Relaxed crystal structures

K7Th6F31 (R3), relaxed in r2SCAN:
{"group": "R3", "cell": {"a": 15.307, "c": 10.516}, "sites": [["K", "3a", 0, 0, 0], ["K", "9b", 0.0209, 0.5797, 0.6695], ["K", "9b", 0.1046, 0.3563, 0.6812], ["Th", "9b", 0.0489, 0.18, 0.326], ["Th", "9b", 0.1921, 0.7211, 0.3539], ["F", "3a", 0, 0, 0.4179], ["F", "9b", 0.0245, 0.5769, 0.932], ["F", "9b", 0.034, 0.1208, 0.7201], ["F", "9b", 0.0361, 0.6072, 0.4149], ["F", "9b", 0.0456, 0.8411, 0.5026], ["F", "9b", 0.053, 0.1815, 0.1123], ["F", "9b", 0.0941, 0.3739, 0.9341], ["F", "9b", 0.1126, 0.35, 0.416], ["F", "9b", 0.1445, 0.1043, 0.261], ["F", "9b", 0.1787, 0.4609, 0.1749], ["F", "9b", 0.1831, 0.1289, 0.8992]]}

In2ThF6 (P-62m), relaxed in r2SCAN:
{"group": "P-62m", "cell": {"a": 6.838, "c": 3.84}, "sites": [["Th", "1a", 0, 0, 0], ["In", "2d", "1/3", "2/3", 0.5], ["F", "3f", 0.6667, 0, 0], ["F", "3g", 0.2218, 0, 0.5]]}

KBiF4 (Pnma), relaxed in r2SCAN:
{"group": "Pnma", "cell": {"a": 6.356, "b": 3.725, "c": 15.195}, "sites": [["Bi", "4c", 0.2467, 0.25, 0.4373], ["K", "4c", 0.7271, 0.75, 0.3038], ["F", "4c", 0.4903, 0.75, 0.4404], ["F", "4c", 0.1341, 0.75, 0.5461], ["F", "4c", 0.1099, 0.75, 0.3628], ["F", "4c", 0.4037, 0.25, 0.3063]]}

KHg2F5 (P21/c), relaxed in r2SCAN:
{"group": "P2_1/c", "cell": {"a": 7.218, "b": 6.366, "c": 10.163, "beta": 89.06}, "sites": [["Hg", "4e", 0.0005, 0.0265, 0.1757], ["Hg", "4e", 0.2479, 0.4409, 0.9924], ["K", "4e", 0.5095, 0.0551, 0.167], ["F", "4e", 0.9655, 0.1522, 0.3998], ["F", "4e", 0.2045, 0.0507, 0.9993], ["F", "4e", 0.5246, 0.1778, 0.4256], ["F", "4e", 0.2245, 0.313, 0.2171], ["F", "4e", 0.7878, 0.3307, 0.189]]}

K2Pb3ThF12 (P-6), relaxed in r2SCAN:
{"group": "P-6", "cell": {"a": 6.551, "c": 7.617}, "sites": [["Th", "1a", 0, 0, 0], ["Pb", "1b", 0, 0, 0.5], ["K", "2h", "1/3", "2/3", 0.2515], ["Pb", "2i", "2/3", "1/3", 0.2617], ["F", "3j", 0.6431, 0.007, 0], ["F", "3k", 0.6218, 0.0522, 0.5], ["F", "6l", 0.2432, 0.0028, 0.2352]]}

K3Pb5ThF17 (Pm), relaxed in r2SCAN:
{"group": "Pm", "cell": {"a": 6.493, "b": 11.461, "c": 6.537, "beta": 119.24}, "sites": [["K", "1a", 0, 0, 0], ["K", "2c", 0.004, 0.3327, 0.9859], ["Pb", "1a", 0.3328, 0, 0.6826], ["Pb", "2c", 0.3426, 0.3221, 0.6541], ["Pb", "2c", 0.6952, 0.1694, 0.3333], ["Th", "1b", 0.6645, 0.5, 0.3167], ["F", "1a", 0.6491, 0, 0.0717], ["F", "1a", 0.9127, 0, 0.5746], ["F", "1b", 0.0245, 0.5, 0.3187], ["F", "1b", 0.3145, 0.5, 0.9548], ["F", "1b", 0.6568, 0.5, 0.6775], ["F", "2c", 0.0732, 0.1736, 0.349], ["F", "2c", 0.2721, 0.1595, 0.8845], ["F", "2c", 0.4242, 0.3463, 0.3243], ["F", "2c", 0.6219, 0.1728, 0.7007], ["F", "2c", 0.6628, 0.3395, 0.0778], ["F", "2c", 0.9068, 0.3424, 0.5567]]}

K3Pb5ThF17 (P1), relaxed in r2SCAN:
{"group": "P1", "cell": {"a": 11.417, "b": 3.785, "c": 11.32, "alpha": 90.01, "beta": 119.67, "gamma": 89.73}, "sites": [["Th", "1a", 0.0033, -0.0021, 0.0033], ["Pb", "1a", 0.3198, 0.0033, 0.6492], ["Pb", "1a", 0.6677, 0.0021, 0.3367], ["K", "1a", 0.3391, 0.491, 0.3401], ["K", "1a", 0.6583, 0.4885, 0.9892], ["K", "1a", 0.0007, 0.4904, 0.6709], ["Pb", "1a", 0.3356, 0.5582, 0.9952], ["Pb", "1a", 0.656, 0.5155, 0.6606], ["Pb", "1a", 0.9937, 0.5074, 0.3428], ["F", "1a", 0.8964, 0.0003, 0.1298], ["F", "1a", 0.8865, -0.0018, 0.7723], ["F", "1a", 0.2386, -0.0152, 0.1079], ["F", "1a", 0.2075, -0.0018, 0.818], ["F", "1a", 0.2007, 0.0015, 0.416], ["F", "1a", 0.6189, -0.0017, 0.7914], ["F", "1a", 0.493, -0.0041, 0.0131], ["F", "1a", 0.9398, 0.0061, 0.4454], ["F", "1a", 0.5518, 0.0037, 0.4911], ["F", "1a", 0.0793, 0.4967, 0.9271], ["F", "1a", 0.0853, 0.4955, 0.1577], ["F", "1a", 0.8539, 0.5, 0.9323], ["F", "1a", 0.4228, 0.5028, 0.5971], ["F", "1a", 0.1692, 0.5043, 0.5858], ["F", "1a", 0.7561, 0.5129, 0.2462], ["F", "1a", 0.7486, 0.5125, 0.4992], ["F", "1a", 0.4891, 0.5252, 0.2306]]}

KPb2F5 (P21/c), relaxed in r2SCAN:
{"group": "P2_1/c", "cell": {"a": 7.597, "b": 6.672, "c": 10.781, "beta": 89.83}, "sites": [["Pb", "4e", 0.0055, 0.0084, 0.1727], ["Pb", "4e", 0.2536, 0.4408, 0.9957], ["K", "4e", 0.509, 0.0361, 0.1695], ["F", "4e", 0.9614, 0.169, 0.3967], ["F", "4e", 0.2263, 0.0506, 0.9994], ["F", "4e", 0.5327, 0.1612, 0.4111], ["F", "4e", 0.2305, 0.3131, 0.2214], ["F", "4e", 0.7775, 0.3519, 0.1914]]}

K3Pb5ThF17 (P1), relaxed in r2SCAN:
{"group": "P1", "cell": {"a": 6.55, "b": 11.465, "c": 6.563, "alpha": 89.72, "beta": 119.98, "gamma": 90.36}, "sites": [["Pb", "1a", 0, 0, 0.99], ["K", "1a", 0.0186, 0.3447, 0.9934], ["K", "1a", 0.0213, 0.6755, 0.9927], ["Pb", "1a", 0.3412, 0.0366, 0.6806], ["Pb", "1a", 0.3551, 0.3595, 0.6581], ["K", "1a", 0.3565, 0.6978, 0.6589], ["Pb", "1a", 0.7025, 0.1941, 0.3354], ["Pb", "1a", 0.7013, 0.846, 0.3243], ["Th", "1a", 0.685, 0.5227, 0.3264], ["F", "1a", 0.676, 0.0268, 0.0718], ["F", "1a", 0.9301, 0.0264, 0.5891], ["F", "1a", 0.0507, 0.5148, 0.3393], ["F", "1a", 0.3365, 0.5155, 0.9567], ["F", "1a", 0.68, 0.5146, 0.6849], ["F", "1a", 0.0942, 0.1948, 0.3743], ["F", "1a", 0.0571, 0.8627, 0.2947], ["F", "1a", 0.2971, 0.1839, 0.8905], ["F", "1a", 0.2774, 0.883, 0.942], ["F", "1a", 0.4412, 0.3667, 0.3288], ["F", "1a", 0.4495, 0.6744, 0.3253], ["F", "1a", 0.6278, 0.1869, 0.7013], ["F", "1a", 0.7219, 0.8722, 0.7588], ["F", "1a", 0.6841, 0.3598, 0.0878], ["F", "1a", 0.6877, 0.6813, 0.0918], ["F", "1a", 0.9258, 0.3608, 0.5676], ["F", "1a", 0.9241, 0.6804, 0.5619]]}

K3Sr5ThF17 (Pm), relaxed in r2SCAN:
{"group": "Pm", "cell": {"a": 11.139, "b": 3.762, "c": 11.238, "beta": 118.22}, "sites": [["K", "1a", 0, 0, 0], ["K", "1a", 0.3101, 0, 0.6612], ["K", "1a", 0.6452, 0, 0.3228], ["Sr", "1a", 0.327, 0, 0.3234], ["Sr", "1a", 0.6577, 0, 0.0052], ["Sr", "1a", 0.9903, 0, 0.6749], ["Sr", "1b", 0.3241, 0.5, 0.9954], ["Sr", "1b", 0.6451, 0.5, 0.6345], ["Th", "1b", 0.9908, 0.5, 0.3334], ["F", "1a", 0.0598, 0, 0.4829], ["F", "1a", 0.0706, 0, 0.2575], ["F", "1a", 0.1594, 0, 0.906], ["F", "1a", 0.3995, 0, 0.1548], ["F", "1a", 0.4192, 0, 0.9099], ["F", "1a", 0.4859, 0, 0.5803], ["F", "1a", 0.7433, 0, 0.578], ["F", "1a", 0.8361, 0, 0.2535], ["F", "1b", 0.152, 0.5, 0.7035], ["F", "1b", 0.2002, 0.5, 0.1598], ["F", "1b", 0.2257, 0.5, 0.4392], ["F", "1b", 0.4957, 0.5, 0.389], ["F", "1b", 0.6076, 0.5, 0.1157], ["F", "1b", 0.6338, 0.5, 0.848], ["F", "1b", 0.8708, 0.5, 0.0996], ["F", "1b", 0.8772, 0.5, 0.458], ["F", "1b", 0.9073, 0.5, 0.7782]]}
